Relaxed structures from a DFT study of the asymmetric 35.4° grain boundary (1 -4 1)/(-11 -4 5) (Σ27) in CsCl-type ScAl

They can include metastable forms and reference structures, such as a clean host or a free molecule. Learned potentials proposed many of the starting structures, and made any amorphous part.

A form of the boundary (118 Al and 118 Sc atoms), relaxed in r2SCAN:
236
Lattice="11.1782 0 -0.0048 -5.081 12.9341 -0.0091 2.8572 4.1977 32.185" pbc="T T T"
Al 0.423 3.532 0.197
Sc -0.991 12.382 0.29
Sc -3.015 7.959 0.387
Al 4.68 12.341 0.377
Sc 6.118 3.716 0.464
Al 2.44 8.035 0.663
Sc 3.091 2.519 0.983
Al 8.767 2.481 1.073
Sc 5.115 6.765 1.176
Al -0.385 6.806 1.296
Al 1.367 11.124 1.323
Sc -4.065 11.311 1.42
Sc 2.129 5.417 1.748
Al -1.527 10.087 1.977
Al 7.736 5.563 2.069
Sc -0.02 1.315 2.176
Al 5.442 1.282 2.162
Sc 3.963 10.004 2.21
Al 6.673 8.836 2.651
Sc 3.043 13.017 2.724
Sc -0.913 4.252 2.821
Al -2.27 13.208 2.782
Al 4.533 4.213 2.967
Sc 0.934 8.893 2.959
Al 3.397 7.389 3.397
Al 1.809 3.187 3.509
Sc -1.98 7.629 3.511
Sc 7.299 3.065 3.582
Sc 0.106 11.785 3.873
Al 5.484 11.877 3.932
Al 0.649 6.276 4.088
Sc 6.06 6.424 4.2
Sc -2.975 10.901 4.54
Sc 4.201 1.885 4.861
Al 8.546 5.243 5.038
Sc 5.198 9.24 5.042
Sc 1.183 0.903 5.065
Al 9.537 1.248 5.107
Al 3.058 11.248 5.224
Al 6.824 0.726 5.312
Sc 2.881 5.12 5.369
Al -0.681 9.37 5.5
Sc 2.164 8.476 5.693
Sc -0.147 3.737 5.836
Al 5.621 4.239 5.892
Al 7.926 8.324 5.868
Sc -0.589 6.642 6.588
Al 4.71 6.893 6.737
Sc 7.917 2.998 6.773
Sc 5.868 11.614 6.849
Sc 0.612 11.448 7.047
Al -2.127 12.696 7.014
Al 2.31 2.618 7.064
Al 3.28 13.095 7.456
Sc 7.491 6.286 7.7
Al 2.297 6.655 7.827
Al 6.231 8.945 7.825
Sc 5.344 1.603 7.929
Al 0.646 8.742 7.99
Sc 10.954 1.613 8.181
Sc 4.108 4.428 8.344
Sc -2.108 9.65 8.295
Sc 3.394 9.894 8.28
Al 9.641 4.296 8.46
Al 7.511 12.025 9.075
Sc 1.094 4.505 9.292
Al 6.666 4.274 9.372
Al -0.907 6.993 9.374
Al 1.798 12.27 9.434
Sc 4.916 7.077 9.592
Al 2.511 1.985 9.662
Al 4.608 12.347 9.689
Sc 8.127 1.955 9.904
Sc -1.001 12.587 9.993
Al 0.362 10.109 10.14
Al 7.735 7.733 10.376
Sc 5.907 10.003 10.414
Sc 1.876 7.641 10.543
Sc 4.947 2.697 11.032
Al 10.685 2.815 11.016
Al 3.325 5.118 11.102
Sc 8.958 5.153 11.085
Al 8.586 10.584 11.331
Sc 2.956 10.691 11.54
Sc 6.987 13.171 11.492
Al 1.345 13.247 11.77
Sc -1.057 8.16 12.034
Al 0.495 5.578 12.084
Sc 6.054 5.705 12.064
Al 4.336 8.173 12.168
Sc 1.925 3.108 12.58
Al 7.433 3.108 12.565
Sc 4.09 13.663 12.588
Al -1.498 13.648 12.72
Sc -0.135 11.081 13.005
Sc 7.062 8.721 13.119
Al 5.413 11.142 13.099
Al 1.558 8.719 13.243
Al 4.536 3.796 13.712
Sc 2.902 6.216 13.706
Al 8.468 6.268 13.681
Sc 10.078 3.757 13.795
Sc 8.059 11.697 14.187
Al 2.477 11.806 14.224
Al 6.447 14.138 14.204
Sc 0.856 14.258 14.327
Al 5.578 6.806 14.725
Al 9.476 9.211 14.726
Sc -0.08 6.777 14.798
Sc 3.936 9.273 14.774
Sc 7.017 4.284 15.21
Al 3.529 14.672 15.249
Al 1.364 4.295 15.301
Sc -2.114 14.789 15.376
Al -0.704 12.228 15.711
Al 6.609 9.778 15.819
Sc 4.929 12.207 15.788
Sc 0.943 9.833 15.858
Sc 7.997 7.27 16.332
Sc 4.012 4.896 16.402
Al 2.331 7.326 16.371
Al 9.644 4.875 16.479
Sc 11.055 2.315 16.814
Al 5.412 2.432 16.941
Al 7.577 12.809 16.889
Sc 1.924 12.82 16.98
Sc 5.004 7.831 17.416
Sc 9.021 10.327 17.392
Al -0.535 7.893 17.464
Al 3.362 10.297 17.465
Sc 8.084 2.846 17.863
Al 2.493 2.966 17.986
Al 6.463 5.298 17.965
Sc 0.881 5.406 18.003
Sc -1.138 13.347 18.395
Al 0.473 10.836 18.508
Sc 6.038 10.888 18.484
Al 4.405 13.308 18.478
Al 7.383 8.385 18.947
Al 3.527 5.961 19.091
Sc 1.879 8.382 19.07
Sc 9.076 6.023 19.185
Al 10.438 3.455 19.47
Sc 4.851 3.44 19.602
Al 1.508 13.996 19.625
Sc 7.016 13.996 19.61
Al 4.604 8.931 20.022
Sc 2.887 11.399 20.126
Al 8.445 11.526 20.106
Sc 9.998 8.944 20.156
Al 7.596 3.857 20.42
Sc 5.985 6.412 20.649
Sc 1.953 3.933 20.697
Al 11.533 6.519 20.854
Sc -0.017 11.95 21.105
Al 5.615 11.986 21.088
Al -1.744 14.289 21.173
Sc 3.993 14.407 21.158
Sc 7.064 9.463 21.646
Sc 3.034 7.101 21.776
Al 1.205 9.371 21.814
Al 8.578 6.995 22.05
Sc 9.941 4.517 22.196
Sc 0.814 15.148 22.286
Al 4.332 4.757 22.501
Al 6.43 15.118 22.528
Sc 4.025 10.027 22.598
Al 7.143 4.834 22.756
Al 9.847 10.111 22.816
Al 2.274 12.829 22.818
Sc 7.846 12.599 22.898
Al 1.43 5.079 23.114
Al -0.7 12.807 23.73
Sc 4.832 12.675 23.846
Sc 5.547 7.21 23.91
Sc 11.049 7.454 23.894
Sc -2.013 15.491 24.009
Al 8.295 8.362 24.2
Sc 3.597 15.5 24.261
Al 2.709 8.159 24.365
Al 6.643 10.449 24.363
Sc 1.45 10.818 24.49
Al 5.661 4.009 24.734
Sc 8.329 5.656 25.143
Al 6.63 14.485 25.126
Al 11.067 4.408 25.176
Sc 3.072 5.49 25.341
Sc 1.024 14.105 25.416
Al 4.231 10.21 25.453
Sc 9.53 10.462 25.602
Al 1.015 8.779 26.321
Al 3.319 12.865 26.298
Sc 9.087 13.366 26.353
Sc 6.777 8.628 26.497
Al 9.621 7.733 26.69
Sc 6.059 11.984 26.821
Al 2.116 16.378 26.878
Al 5.882 5.856 26.965
Sc 3.743 7.864 27.148
Al -0.596 15.856 27.083
Sc 7.758 16.2 27.125
Al 0.395 11.861 27.152
Sc 4.739 15.219 27.329
Sc 11.916 6.203 27.649
Sc 2.88 10.679 27.99
Al 8.292 10.828 28.102
Al 3.457 5.227 28.258
Sc 8.834 5.319 28.317
Sc 1.642 14.038 28.607
Sc 10.921 9.474 28.678
Al 7.132 13.917 28.681
Al 5.544 9.714 28.793
Sc 8.007 8.211 29.231
Al 4.408 12.891 29.223
Al 11.211 3.895 29.408
Sc 9.854 12.852 29.369
Sc 5.897 4.086 29.465
Al 2.268 8.268 29.539
Sc 4.977 7.099 29.98
Al 3.498 15.821 30.028
Sc 8.96 15.789 30.013
Al 1.205 11.541 30.12
Al 10.467 7.016 30.213
Sc 6.811 11.687 30.442
Sc 13.006 5.793 30.77
Al 7.574 5.979 30.867
Al 9.325 10.297 30.894
Sc 3.826 10.338 31.014
Al 0.173 14.622 31.117
Sc 5.849 14.585 31.207
Al 6.5 9.069 31.526
Sc 2.823 13.387 31.726
Al 4.26 4.762 31.813
Sc 11.956 9.145 31.803
Sc 9.931 4.722 31.899
Al 8.518 13.572 31.993
